Relaxed point defects in Hg11O4I2BrCl (P1)

Each is one defect in a periodic cell, named by the atoms that it adds and removes. Nearby atoms may have rearranged, and its site needn't be the most stable one. Unless it was free, the lattice is the bulk crystal's, which may come from another functional.

One interstitial Br atom (Br4Cl3Hg33I6O12, charge +1), loosely relaxed in r2SCAN+rVV10:
58
Lattice="-6.8577 7.0379 -0.0173 0.7046 1.9646 -10.1578 -12.7892 -7.0257 0.2285" pbc="T T T"
Hg -5.769 1.938 -10.066
Hg -12.1 -4.959 -9.904
Br -14.777 0.171 -9.816
Br -8.015 -0.019 -9.698
Br -8.373 6.827 -9.683
Hg -2.796 3.094 -9.482
Hg -9.389 2.914 -9.356
Hg -16.023 3.075 -9.229
O -6.911 3.133 -8.708
O -13.566 3.185 -8.613
O -13.343 -4.047 -8.477
Br -11.588 -0.789 -8.506
Hg -5.979 5.038 -8.471
Hg -12.492 4.994 -8.316
Hg -4.086 -0.024 -7.981
Hg -17.125 -0.035 -7.872
O -3.14 1.877 -7.652
O -16.239 1.884 -7.416
O -9.572 1.952 -7.433
Hg -0.786 1.419 -7.151
Hg -9.361 -0.162 -7.064
Hg -12.649 -2.557 -6.919
Hg -13.714 1.913 -6.849
Hg -7.15 2.178 -6.751
Cl -15.055 -1.815 -6.426
Cl -8.472 4.82 -6.345
Cl -8.338 -2.251 -6.25
Hg -4.191 3.043 -6.228
Hg -10.777 3.114 -6.131
Hg -10.585 -4.231 -5.897
Hg -7.249 7.338 -4.921
Hg -13.504 0.456 -4.755
Hg -6.843 0.645 -4.693
Hg -5.726 4.427 -4.725
Hg -12.322 4.516 -4.655
Hg -12.074 -2.815 -4.227
I -10.291 0.569 -4.088
I -3.696 0.568 -4.107
I -16.808 0.751 -3.905
O -6.679 -1.175 -3.462
O -6.961 5.715 -3.491
O -13.322 -1.195 -3.362
Hg -8.816 4.939 -3.087
Hg -8.51 -1.959 -2.986
Hg -15.158 -1.948 -2.88
O -4.222 4.295 -2.713
O -10.657 4.176 -2.621
O -10.369 -2.718 -2.506
I -13.324 -4.61 -2.126
I -7.106 2.323 -2.035
I -13.654 2.493 -2.043
Hg -5.396 5.659 -1.479
Hg -4.994 -1.49 -1.41
Hg -3.931 2.522 -1.442
Hg -11.545 -1.274 -1.348
Hg -10.4 2.468 -1.266
Hg -10.126 -4.431 -1.114
Hg -13.178 0.104 0.061

One interstitial Br atom (Br4Cl3Hg33I6O12, charge +3), loosely relaxed in r2SCAN+rVV10:
58
Lattice="-6.8577 7.0379 -0.0173 0.7046 1.9646 -10.1578 -12.7892 -7.0257 0.2285" pbc="T T T"
Hg 0.605 1.937 -10.016
Hg -5.894 2.013 -10.002
Hg -12.453 1.963 -9.73
Br -14.715 0.072 -9.633
Br -8.072 -0.073 -9.452
Br -8.499 6.784 -9.507
Hg -9.378 3.044 -9.356
Hg -2.937 3.027 -9.307
Hg -15.985 3.011 -9.137
O -7.04 3.192 -8.63
O -13.31 -3.863 -8.448
O -13.571 3.204 -8.407
Hg -12.25 -2.011 -8.163
Hg -6.06 5.073 -8.234
Hg -5.876 -1.854 -8.07
Hg -10.579 -0.061 -7.869
Hg -4.195 0.084 -7.689
Hg -17.157 -0.027 -7.632
O -9.723 1.935 -7.539
O -3.105 1.941 -7.44
O -16.215 1.894 -7.247
Hg -0.681 2.007 -6.851
Hg -7.311 2.02 -6.772
Hg -13.923 2.149 -6.524
Cl -14.738 -1.703 -6.358
Cl -8.291 -2.106 -6.207
Hg -10.817 3.201 -6.211
Cl -8.519 4.807 -6.183
Hg -4.218 3.183 -6.122
Hg -10.532 -3.951 -5.884
Hg -0.394 0.58 -4.762
Hg -13.982 0.219 -4.715
Hg -6.844 0.534 -4.713
Hg -12.353 4.556 -4.656
Hg -5.75 4.63 -4.694
I -10.184 0.252 -4.558
Hg -12.135 -2.69 -4.342
I -3.775 0.716 -4.028
I -16.676 0.788 -3.636
O -6.717 -1.249 -3.371
O -6.913 5.934 -3.441
O -13.424 -1.363 -3.233
Hg -8.802 5.222 -3.085
I -12.106 1.587 -2.939
Hg -8.551 -1.992 -2.836
Hg -15.235 -2.156 -2.709
O -4.333 4.156 -2.568
O -10.628 4.45 -2.562
O -10.41 -2.695 -2.318
I -7.326 2.322 -2.118
I -13.358 -4.678 -1.783
Hg -5.052 -1.283 -1.385
Hg -3.978 2.435 -1.277
Hg -5.478 5.482 -1.311
Br -13.867 2.831 -1.232
Hg -11.663 -1.426 -1.115
Hg -10.114 2.85 -1.134
Hg -10.266 -4.491 -1.023

One interstitial Br atom (Br4Cl3Hg33I6O12, charge -1), loosely relaxed in r2SCAN+rVV10:
58
Lattice="-6.8577 7.0379 -0.0173 0.7046 1.9646 -10.1578 -12.7892 -7.0257 0.2285" pbc="T T T"
Hg -5.79 2.035 -10.077
Br -8.207 0.347 -9.937
Br -8.395 7.031 -9.839
Br -14.655 -0.153 -9.664
Hg -2.779 2.932 -9.419
Hg -9.414 3.079 -9.348
Hg -15.869 3.091 -9.241
O -6.932 3.221 -8.693
O -13.088 -3.924 -8.581
O -13.482 3.08 -8.54
Hg -12.195 -1.986 -8.286
Hg -12.586 5.077 -8.282
Hg -6.036 5.126 -8.34
Hg -10.641 0.04 -7.854
Hg -4.026 -0.039 -7.85
Hg -17.143 0.03 -7.792
O -16.052 1.834 -7.456
O -3.059 1.866 -7.538
O -9.714 1.959 -7.482
Br -8.331 -1.595 -6.881
Hg -13.575 1.659 -6.949
Hg -0.563 2.012 -6.946
Hg -7.262 2.124 -6.833
Cl -8.529 5.022 -6.553
Cl -14.721 -2.256 -6.339
Hg -4.209 3.099 -6.229
Hg -10.834 3.206 -6.159
Hg -10.226 -4.008 -5.996
Hg -13.384 0.064 -4.991
Hg -7.308 7.504 -4.909
Hg -5.792 4.506 -4.78
Hg -7.026 0.669 -4.743
Hg -12.432 4.629 -4.72
Hg -11.915 -2.774 -4.534
Cl -14.7 2.963 -4.527
I -3.723 0.626 -4.151
I -10.299 0.689 -3.951
I -16.869 0.362 -3.808
O -7.087 5.771 -3.589
O -13.22 -1.416 -3.426
O -6.731 -1.048 -3.447
Hg -8.926 4.986 -3.175
Hg -15.074 -2.181 -2.99
Hg -8.581 -1.861 -2.937
O -4.118 4.061 -2.737
O -10.756 4.229 -2.679
O -10.409 -2.793 -2.505
I -7.077 2.474 -2.01
I -13.294 -4.738 -1.92
Hg -5.293 5.476 -1.558
Hg -5.053 -1.426 -1.428
Hg -3.8 2.375 -1.38
Hg -11.67 -1.48 -1.347
Hg -10.413 2.515 -1.322
I -13.603 2.743 -1.295
Hg -10.074 -4.495 -1.183
Hg -13.134 0.004 0.116
Hg -19.544 -0.067 0.183

One interstitial Br atom (Br4Cl3Hg33I6O12, charge -3), loosely relaxed in r2SCAN+rVV10:
58
Lattice="-6.8577 7.0379 -0.0173 0.7046 1.9646 -10.1578 -12.7892 -7.0257 0.2285" pbc="T T T"
Hg -12.513 1.98 -10.014
Br -8.281 0.353 -9.906
Hg -5.829 1.944 -9.922
Hg -18.797 1.979 -9.932
Br -8.322 7.047 -9.79
Br -14.672 -0.23 -9.637
Hg -2.834 2.929 -9.41
Hg -9.444 3.179 -9.224
Hg -15.847 3.252 -9.165
O -13.105 -3.882 -8.579
O -13.625 3.032 -8.551
O -7.015 3.199 -8.621
Hg -11.853 4.854 -8.528
Hg -12.241 -1.93 -8.274
Hg -6.097 5.106 -8.322
Hg -17.224 0.039 -7.799
Hg -10.641 0.061 -7.792
O -16.134 1.833 -7.468
O -2.992 1.982 -7.527
Hg -4.985 0.362 -7.405
O -9.71 1.988 -7.37
Hg -0.688 1.935 -6.985
Hg -13.615 1.677 -6.949
Br -8.447 -1.497 -6.786
Hg -7.346 2.109 -6.704
Cl -8.485 5.021 -6.422
Cl -14.685 -2.149 -6.271
Hg -4.169 3.196 -6.257
Hg -10.863 3.28 -6.091
Hg -10.32 -3.999 -6.027
Hg -13.366 0.137 -4.954
Hg -7.214 7.457 -4.949
Hg -5.806 4.471 -4.74
Hg -5.572 -2.299 -4.641
Cl -14.773 3.05 -4.642
Hg -11.978 -2.788 -4.516
Hg -7.047 0.88 -4.461
I -3.707 0.676 -4.086
I -10.333 0.749 -3.862
I -16.831 0.429 -3.705
O -7.039 5.787 -3.508
O -13.237 -1.375 -3.401
O -6.734 -1.005 -3.333
Hg -8.891 5.055 -3.066
Hg -15.09 -2.145 -2.971
Hg -8.585 -1.843 -2.929
O -4.13 4.097 -2.702
O -10.722 4.288 -2.609
O -10.438 -2.702 -2.508
I -13.3 -4.709 -1.979
I -7.074 2.501 -1.821
I -13.622 2.69 -1.494
Hg -5.242 5.57 -1.523
Hg -11.675 -1.306 -1.377
Hg -3.813 2.353 -1.392
Hg -5.065 -1.461 -1.307
Hg -10.391 2.507 -1.285
Hg -10.161 -4.315 -1.062

One interstitial Br atom (Br4Cl3Hg33I6O12, charge +2, atomic moments summing to 0.8 μB), loosely relaxed in r2SCAN+rVV10:
58
Lattice="-6.8577 7.0379 -0.0173 0.7046 1.9646 -10.1578 -12.7892 -7.0257 0.2285" pbc="T T T"
Hg 0.649 1.937 -10.045
Hg -5.919 2.021 -9.973
Hg -12.436 1.958 -9.803
Br -14.702 0.033 -9.622
Br -8.134 -0.025 -9.471
Br -8.424 6.913 -9.422
Hg -2.931 3.041 -9.299
Hg -16 3.035 -9.164
Hg -9.433 3.099 -9.225
O -7.031 3.198 -8.579
O -13.286 -3.883 -8.48
O -13.55 3.213 -8.493
Hg -12.293 -2.003 -8.171
Hg -6.043 5.066 -8.207
Hg -5.848 -1.88 -8.062
Hg -10.638 -0.041 -7.839
Hg -17.18 -0.002 -7.661
Hg -4.206 0.085 -7.682
O -9.748 1.917 -7.454
O -3.155 1.95 -7.433
O -16.239 1.902 -7.315
Hg -0.709 2.015 -6.859
Hg -13.815 2.004 -6.708
Hg -7.302 2.014 -6.744
Cl -14.828 -1.988 -6.389
Cl -8.245 -2.101 -6.211
Cl -8.512 4.834 -6.179
Hg -10.823 3.203 -6.129
Hg -4.27 3.184 -6.103
Hg -10.493 -3.951 -5.914
Hg -13.93 0.173 -4.908
Hg -6.889 0.519 -4.688
Hg -0.405 0.612 -4.749
Hg -5.808 4.637 -4.682
Hg -12.354 4.58 -4.609
I -10.223 0.252 -4.505
Hg -12.123 -2.677 -4.416
I -3.78 0.7 -4.043
I -16.685 0.758 -3.685
O -6.938 5.968 -3.419
O -13.428 -1.343 -3.35
O -6.724 -1.226 -3.324
Hg -8.805 5.244 -3.009
I -12.115 1.608 -2.863
Hg -15.227 -2.138 -2.806
Hg -8.557 -2.002 -2.843
O -4.298 4.151 -2.593
O -10.606 4.456 -2.454
O -10.411 -2.737 -2.37
I -7.316 2.344 -2.085
I -13.364 -4.649 -1.774
Hg -5.052 -1.285 -1.32
Hg -3.944 2.439 -1.287
Hg -5.418 5.499 -1.333
Hg -11.665 -1.48 -1.152
Br -13.824 2.917 -1.182
Hg -10.224 -4.525 -1.083
Hg -10.096 2.868 -1.004

One interstitial Cl atom (Br3Cl4Hg33I6O12, charge +1), loosely relaxed in r2SCAN+rVV10:
58
Lattice="-6.8577 7.0379 -0.0173 0.7046 1.9646 -10.1578 -12.7892 -7.0257 0.2285" pbc="T T T"
Hg -6.176 8.931 -10.066
Hg -5.794 1.822 -10.001
Br -8.442 7.03 -9.759
Br -8.303 -0.012 -9.725
Br -14.656 -0.153 -9.588
Hg -15.999 2.789 -9.376
Hg -2.851 2.948 -9.349
Hg -9.444 3.037 -9.239
Hg -6.782 -1.986 -8.921
O -13.517 2.933 -8.682
O -6.918 3.043 -8.643
O -13.164 -3.867 -8.456
Hg -5.857 4.885 -8.378
Hg -12.351 -1.904 -8.162
Cl -5.213 -0.451 -7.651
Hg -17.103 -0.124 -7.705
Hg -10.765 0.079 -7.687
O -16.25 1.828 -7.426
O -9.699 1.913 -7.381
O -3.018 2.042 -7.396
Hg -2.672 -0.041 -7.061
Hg -13.793 2.006 -6.753
Hg -7.189 1.982 -6.75
Hg -0.571 2.257 -6.702
Cl -8.463 4.896 -6.461
Cl -8.208 -2.187 -6.388
Cl -14.752 -1.974 -6.28
Hg -10.413 -3.886 -6.073
Hg -10.888 3.117 -6.08
Hg -4.232 3.169 -6.081
Hg -13.591 0.464 -4.703
Hg -12.409 4.636 -4.711
Hg -5.792 4.605 -4.66
Hg -11.995 -2.471 -4.617
Hg -0.396 0.755 -4.597
Hg -7.122 0.695 -4.522
I -16.833 0.596 -4.017
I -3.747 0.612 -4.037
I -10.328 0.574 -3.929
O -7.062 5.895 -3.487
O -13.298 -1.245 -3.371
O -6.771 -1.19 -3.41
Hg -8.561 -2.1 -3.036
Hg -8.862 5.029 -3.039
Hg -15.118 -2.059 -2.899
O -10.36 -2.97 -2.593
O -10.657 4.151 -2.6
O -4.151 4.173 -2.631
I -7.107 2.436 -1.907
I -13.632 2.398 -1.837
I -13.329 -4.635 -1.747
Hg -11.588 -1.626 -1.399
Hg -5.052 -1.593 -1.376
Hg -5.395 5.475 -1.403
Hg -10.094 -4.773 -1.341
Hg -10.349 2.436 -1.256
Hg -3.861 2.428 -1.313
Hg -13.053 -0.165 0.108

One interstitial Cl atom (Br3Cl4Hg33I6O12, charge -1), loosely relaxed in r2SCAN+rVV10:
58
Lattice="-6.8577 7.0379 -0.0173 0.7046 1.9646 -10.1578 -12.7892 -7.0257 0.2285" pbc="T T T"
Hg -6.111 1.978 -10.065
Hg -12.28 1.82 -9.98
Br -8.325 7.066 -9.579
Br -14.574 -0.181 -9.483
Hg -2.928 2.937 -9.427
Hg -15.852 2.924 -9.34
Br -7.926 -0.488 -9.191
Hg -9.618 3.332 -9.131
O -13.409 3.071 -8.653
O -13.209 -3.888 -8.597
O -7.115 3.216 -8.645
Hg -12.215 -2.001 -8.264
Hg -6.032 5.019 -8.309
Hg -12.501 4.974 -8.173
Hg -17.133 -0.065 -7.77
Hg -10.447 -0.146 -7.805
Hg -4.105 -0.019 -7.706
O -16.193 1.839 -7.479
O -9.635 1.917 -7.544
O -3.194 1.932 -7.525
Hg -0.683 2.028 -6.968
Hg -13.72 1.884 -6.837
Hg -7.282 2.011 -6.819
Cl -8.492 4.949 -6.304
Cl -14.69 -2.202 -6.171
Hg -4.254 3.193 -6.159
Hg -10.446 -4.002 -6.079
Cl -8.03 -2.492 -6.121
Hg -10.73 3.014 -6.058
Hg -0.444 0.548 -4.892
Hg -13.487 0.392 -4.773
I -10.249 0.252 -4.678
Hg -6.917 0.532 -4.74
Hg -5.797 4.579 -4.659
Hg -12.244 4.484 -4.635
Hg -11.963 -2.608 -4.548
I -16.792 0.523 -4.055
I -3.696 0.697 -4.118
O -6.617 -1.212 -3.466
O -6.999 5.96 -3.476
O -13.132 -1.226 -3.33
Hg -8.457 -2.122 -3.057
Hg -8.831 5.177 -2.992
Hg -14.959 -2.005 -2.853
O -3.993 4.226 -2.626
O -10.304 -2.943 -2.54
O -10.689 4.445 -2.522
I -13.563 2.325 -2.117
I -6.998 2.655 -2.131
I -13.276 -4.675 -1.885
Hg -5.164 -1.256 -1.405
Cl -9.175 0.047 -1.416
Hg -3.763 2.445 -1.366
Hg -5.277 5.522 -1.445
Hg -9.949 -4.715 -1.324
Hg -11.45 -1.605 -1.26
Hg -10.584 2.942 -0.97
Hg -19.596 -0.009 0.209

One interstitial Cl atom (Br3Cl4Hg33I6O12, charge -3), loosely relaxed in r2SCAN+rVV10:
58
Lattice="-6.8577 7.0379 -0.0173 0.7046 1.9646 -10.1578 -12.7892 -7.0257 0.2285" pbc="T T T"
Hg -6.056 8.824 -10.054
Hg -12.258 1.861 -9.952
Hg -6.164 1.88 -9.969
Br -14.55 -0.142 -9.599
Hg -2.855 2.931 -9.525
Br -8.356 7.022 -9.532
Hg -15.892 2.929 -9.339
Br -7.996 -0.547 -9.24
Hg -9.504 3.345 -9.133
Hg -5.266 4.764 -8.958
O -13.222 -3.941 -8.602
O -13.38 3.112 -8.639
O -7.213 3.124 -8.611
Hg -12.281 -2.024 -8.282
Hg -12.457 4.988 -8.158
Hg -10.579 -0.106 -7.854
Hg -4.128 0.049 -7.726
O -9.723 1.881 -7.55
O -3.188 1.984 -7.559
O -16.107 1.967 -7.478
Hg -5.124 7.147 -7.449
Hg -0.75 2.036 -6.918
Hg -13.845 1.878 -6.831
Hg -7.269 2.022 -6.807
Hg -4.293 3.349 -6.305
Cl -14.631 -2.15 -6.23
Hg -10.4 -3.923 -6.123
Cl -7.963 -2.367 -6.076
Hg -10.81 2.974 -6.077
Cl -8.563 4.841 -6.073
Hg -13.456 0.351 -4.811
Hg -6.943 0.47 -4.792
Hg -0.455 0.67 -4.762
I -10.276 0.237 -4.655
Hg -5.796 4.716 -4.733
Hg -12.228 4.452 -4.562
Hg -11.949 -2.657 -4.536
I -3.72 0.698 -4.251
I -16.729 0.569 -3.926
O -6.589 -1.194 -3.411
O -6.959 6.022 -3.414
O -13.131 -1.26 -3.327
Hg -8.424 -2.112 -3.019
Hg -8.801 5.216 -2.973
Hg -14.959 -2.027 -2.839
O -4.003 4.186 -2.701
O -10.277 -2.92 -2.54
O -10.663 4.494 -2.489
I -7.005 2.644 -2.27
I -13.53 2.31 -2.123
I -13.238 -4.678 -1.819
Hg -3.737 2.259 -1.602
Cl -9.159 0.086 -1.43
Hg -5.241 5.367 -1.358
Hg -9.968 -4.729 -1.335
Hg -11.421 -1.578 -1.251
Hg -5.138 -1.212 -1.328
Hg -10.594 2.927 -0.962

Hg in place of one O atom (Br3Cl3Hg34I6O11, charge +2), loosely relaxed in r2SCAN+rVV10:
57
Lattice="-6.8577 7.0379 -0.0173 0.7046 1.9646 -10.1578 -12.7892 -7.0257 0.2285" pbc="T T T"
Hg -12.304 2.055 -9.87
Br -8.11 -0.233 -9.687
Br -8.456 6.921 -9.74
Br -14.595 -0.078 -9.487
Hg -2.864 2.981 -9.352
Hg -16.114 2.805 -9.333
Hg -9.391 2.968 -9.331
O -6.984 3.018 -8.69
O -13.156 -3.964 -8.52
Hg -6.122 4.935 -8.349
Hg -12.118 -2.132 -8.223
Hg -5.897 -0.616 -8.148
Hg -13.45 3.502 -7.912
Hg -10.596 -0.089 -7.817
Hg -17.47 -0.029 -7.693
O -9.644 1.82 -7.476
O -3.031 1.933 -7.478
Hg -3.349 -0.32 -7.365
O -16.333 1.758 -7.409
Hg -14.085 0.632 -6.875
Hg -7.207 1.914 -6.795
Hg -0.672 2.049 -6.818
Cl -8.565 4.962 -6.45
Cl -8.183 -2.123 -6.401
Cl -14.716 -2.123 -6.268
Hg -10.857 2.971 -6.15
Hg -4.205 3.115 -6.183
Hg -10.474 -3.991 -5.982
Hg -0.365 0.617 -4.709
Hg -12.356 4.455 -4.689
Hg -5.766 4.524 -4.729
Hg -11.975 -2.474 -4.571
Hg -6.888 0.608 -4.588
Hg -13.296 0.904 -4.4
I -3.722 0.576 -4.085
I -10.236 0.559 -4.041
I -16.794 0.589 -3.943
O -7.021 5.808 -3.528
O -6.699 -1.288 -3.44
O -13.172 -1.207 -3.335
Hg -8.846 4.988 -3.104
Hg -8.542 -2.05 -2.976
Hg -15.01 -1.997 -2.942
O -4.032 4.198 -2.662
O -10.662 4.157 -2.638
O -10.351 -2.843 -2.456
I -13.641 2.35 -1.955
I -7.06 2.38 -2.035
I -13.297 -4.669 -1.793
Hg -5.346 5.485 -1.514
Hg -4.988 -1.506 -1.428
Hg -10.101 -4.681 -1.276
Hg -11.662 -1.495 -1.303
Hg -10.324 2.452 -1.292
Hg -3.769 2.47 -1.332
Hg -6.49 -0.01 0.033
Hg -6.936 6.884 -0.042

Hg in place of one O atom (Br3Cl3Hg34I6O11, charge -2), relaxed in r2SCAN+rVV10:
57
Lattice="-6.8577 7.0379 -0.0173 0.7046 1.9646 -10.1578 -12.7892 -7.0257 0.2285" pbc="T T T"
Hg -5.76 1.955 -10.08
Hg -11.996 -4.939 -9.829
Br -7.954 0.036 -9.662
Hg -12.526 1.964 -9.711
Br -8.402 6.992 -9.717
Hg -2.843 2.934 -9.474
Hg -9.247 2.82 -9.438
Hg -9.711 -2.902 -9.223
Br -14.698 -0.355 -9.157
O -6.832 3.126 -8.624
O -13.257 -3.823 -8.493
O -13.74 3.3 -8.519
Hg -5.994 5.079 -8.299
Hg -12.64 5.086 -8.216
Hg -12.44 -1.872 -7.954
Hg -4.086 -0.024 -7.877
Hg -17.34 0.172 -7.688
O -3.137 1.895 -7.566
Hg -10.7 0.005 -7.503
O -9.586 1.853 -7.482
O -16.459 2.099 -7.431
Hg -0.711 1.974 -6.924
Hg -7.159 1.986 -6.76
Hg -14.178 2.121 -6.726
Cl -8.36 -1.708 -6.565
Cl -8.37 4.921 -6.388
Hg -4.218 3.084 -6.161
Hg -10.673 3.16 -6.225
Hg -10.602 -3.828 -5.931
Cl -14.601 -2.285 -5.923
Hg -7.32 7.519 -4.866
Hg -12.164 4.606 -4.752
Hg -7.062 0.372 -4.743
Hg -13.549 0.735 -4.619
Hg -5.722 4.494 -4.633
Hg -11.999 -2.304 -4.382
I -16.936 0.334 -4.397
I -3.7 0.558 -4.162
I -10.24 0.564 -3.981
Hg -8.334 -3.067 -3.914
O -6.678 -1.358 -3.538
O -6.961 5.847 -3.447
O -13.221 -0.933 -3.196
Hg -8.784 5.026 -3.022
Hg -15.021 -1.855 -2.783
O -10.59 4.171 -2.632
O -4.044 4.279 -2.582
I -13.448 -4.724 -1.996
I -6.972 2.447 -2.027
Hg -10.13 -3.561 -1.938
I -13.293 2.534 -1.607
Hg -5.117 -1.526 -1.517
Hg -3.769 2.45 -1.404
Hg -5.324 5.6 -1.387
Hg -10.229 2.392 -1.34
Hg -15.911 0.648 -1.128
Hg -11.794 -1.695 -0.954

Hg in place of one O atom (Br3Cl3Hg34I6O11, charge -4), relaxed in r2SCAN+rVV10:
57
Lattice="-6.8577 7.0379 -0.0173 0.7046 1.9646 -10.1578 -12.7892 -7.0257 0.2285" pbc="T T T"
Hg -5.78 1.802 -10.054
Hg -12.008 -4.988 -9.905
Br -8.335 6.988 -9.926
Hg -12.23 1.834 -9.662
Br -14.59 -0.299 -9.549
Hg -2.914 2.893 -9.469
Hg -9.243 3.008 -9.393
Hg -15.959 3.143 -9.228
Br -7.814 -0.395 -9.038
O -13.378 -3.924 -8.647
O -6.829 3.025 -8.629
O -13.683 3.105 -8.444
Hg -12.479 4.872 -8.313
Hg -5.875 4.917 -8.309
Hg -12.456 -1.938 -8.049
Hg -3.884 -0.254 -7.959
Hg -17.137 -0.058 -7.673
Hg -10.726 0.052 -7.677
O -3.119 1.766 -7.591
O -9.483 1.939 -7.528
O -16.198 1.785 -7.395
Hg -0.686 1.944 -7.003
Hg -7.177 1.779 -6.809
Hg -13.97 1.982 -6.587
Cl -8.448 5.051 -6.581
Hg -10.843 -3.776 -6.464
Hg -10.696 3.158 -6.271
Cl -8.473 -2.19 -6.227
Hg -4.232 2.936 -6.193
Cl -14.765 -2.205 -6.127
Hg -7.283 7.498 -4.932
Hg -7.077 0.136 -4.806
Hg -12.382 4.393 -4.796
Hg -5.748 4.392 -4.713
Hg -13.552 0.499 -4.514
I -10.319 0.69 -4.281
Hg -11.783 -2.654 -4.159
I -3.739 0.502 -4.14
I -16.947 0.478 -3.924
O -7.021 5.742 -3.582
O -6.827 -1.562 -3.503
Hg -8.857 -3.069 -3.408
Hg -8.863 4.943 -3.189
O -13.262 -1.069 -3.07
Hg -15.046 -1.972 -2.772
O -10.688 4.127 -2.768
O -4.097 4.198 -2.681
I -7.014 2.405 -2.25
I -13.524 -4.869 -1.989
Hg -5.203 -1.57 -1.633
Hg -8.868 -0.62 -1.624
I -13.476 2.319 -1.633
Hg -5.301 5.621 -1.499
Hg -3.921 2.437 -1.381
Hg -10.365 2.513 -1.306
Hg -10.144 -4.229 -1.143
Hg -11.585 -1.84 -1.143

Hg in place of one O atom (Br3Cl3Hg34I6O11, charge -1, atomic moments summing to 0.7 μB), loosely relaxed in r2SCAN+rVV10:
57
Lattice="-6.8577 7.0379 -0.0173 0.7046 1.9646 -10.1578 -12.7892 -7.0257 0.2285" pbc="T T T"
Hg -6.135 8.938 -10.045
Br -8.457 6.896 -9.79
Br -7.903 -0.062 -9.705
Hg -9.241 2.78 -9.552
Hg -12.678 1.92 -9.487
Hg -2.837 2.936 -9.398
Br -14.773 -0.244 -9.328
Hg -9.283 -3.414 -8.826
O -6.831 3.125 -8.709
O -13.242 -3.921 -8.484
O -13.789 3.333 -8.282
Hg -5.991 5.061 -8.296
Hg -12.628 5.127 -8.172
Hg -12.302 -1.994 -8.133
Hg -4.054 -0.005 -7.9
Hg -10.676 -0.019 -7.728
Hg -17.26 0.095 -7.602
O -9.505 1.806 -7.607
O -3.093 1.884 -7.511
O -16.326 1.966 -7.157
Hg -7.108 1.938 -6.875
Hg -0.667 1.966 -6.859
Cl -8.495 -1.65 -6.646
Hg -13.99 2.091 -6.459
Cl -8.306 4.962 -6.445
Hg -10.552 3.13 -6.347
Hg -4.185 3.109 -6.126
Cl -14.644 -2.191 -6.015
Hg -10.629 -3.917 -5.771
Hg -11.98 4.626 -4.885
Hg -6.915 0.372 -4.841
Hg -7.332 7.463 -4.826
Hg -5.787 4.448 -4.621
Hg -12.186 -2.365 -4.439
Hg -8.091 -3.155 -4.162
Hg -13.379 0.888 -4.23
I -10.247 0.577 -4.139
I -3.607 0.626 -4.08
I -16.849 0.385 -4.048
O -6.522 -1.374 -3.67
O -7.028 5.799 -3.428
O -13.268 -1.047 -3.099
Hg -8.853 4.958 -3.022
Hg -15.069 -1.937 -2.731
O -10.694 4.109 -2.699
O -4.087 4.204 -2.579
Hg -9.917 -2.604 -2.275
I -7.012 2.374 -2.171
I -13.349 -4.64 -1.832
Hg -5.149 -1.545 -1.58
I -13.543 2.304 -1.529
Hg -10.348 2.316 -1.46
Hg -17.046 1.668 -1.368
Hg -3.791 2.393 -1.369
Hg -5.338 5.463 -1.337
Hg -11.885 -1.474 -0.912
Hg -6.452 0 0.007

Hg in place of one I atom (Br3Cl3Hg34I5O12, charge +1), loosely relaxed in r2SCAN+rVV10:
57
Lattice="-6.8577 7.0379 -0.0173 0.7046 1.9646 -10.1578 -12.7892 -7.0257 0.2285" pbc="T T T"
Hg -6.154 8.926 -10.139
Hg -12.404 1.923 -9.983
Hg -5.834 1.903 -10.033
Br -8.084 -0.127 -9.567
Br -8.411 6.894 -9.641
Br -14.633 -0.11 -9.485
Hg -2.867 2.963 -9.412
Hg -9.395 2.927 -9.3
Hg -15.942 2.972 -9.277
O -6.954 3.097 -8.653
O -13.502 3.135 -8.602
O -13.223 -3.94 -8.534
Hg -6.051 5.022 -8.273
Hg -12.321 -2.021 -8.173
Hg -12.61 5.054 -8.193
Hg -10.65 -0.068 -7.818
Hg -4.096 -0.023 -7.794
Hg -17.185 -0.026 -7.69
O -3.128 1.887 -7.532
O -9.69 1.829 -7.426
O -16.22 1.888 -7.4
Hg -0.679 1.971 -6.898
Hg -13.762 1.966 -6.777
Hg -7.252 1.984 -6.796
Cl -8.477 4.827 -6.367
Cl -14.671 -2.162 -6.199
Cl -8.165 -2.159 -6.249
Hg -4.2 3.126 -6.164
Hg -10.768 3.106 -6.098
Hg -10.44 -3.916 -6.014
Hg -7.285 7.539 -4.831
Hg -13.561 0.457 -4.718
Hg -6.953 0.495 -4.724
Hg -5.757 4.53 -4.695
Hg -12.331 4.473 -4.592
Hg -12.024 -2.544 -4.542
I -3.745 0.563 -4.102
I -16.771 0.605 -3.951
Hg -10.299 0.648 -3.954
O -6.983 5.842 -3.481
O -6.692 -1.222 -3.377
O -13.201 -1.188 -3.317
Hg -8.81 5.024 -3.047
Hg -15.038 -2.01 -2.856
Hg -8.511 -2.019 -2.929
O -10.623 4.193 -2.559
O -4.084 4.202 -2.639
O -10.33 -2.81 -2.481
I -7.155 2.302 -2.075
I -13.553 2.376 -1.984
I -13.29 -4.636 -1.867
Hg -3.804 2.435 -1.368
Hg -5.317 5.505 -1.426
Hg -5.005 -1.507 -1.342
Hg -10.018 -4.634 -1.244
Hg -11.59 -1.557 -1.236
Hg -10.313 2.542 -1.157
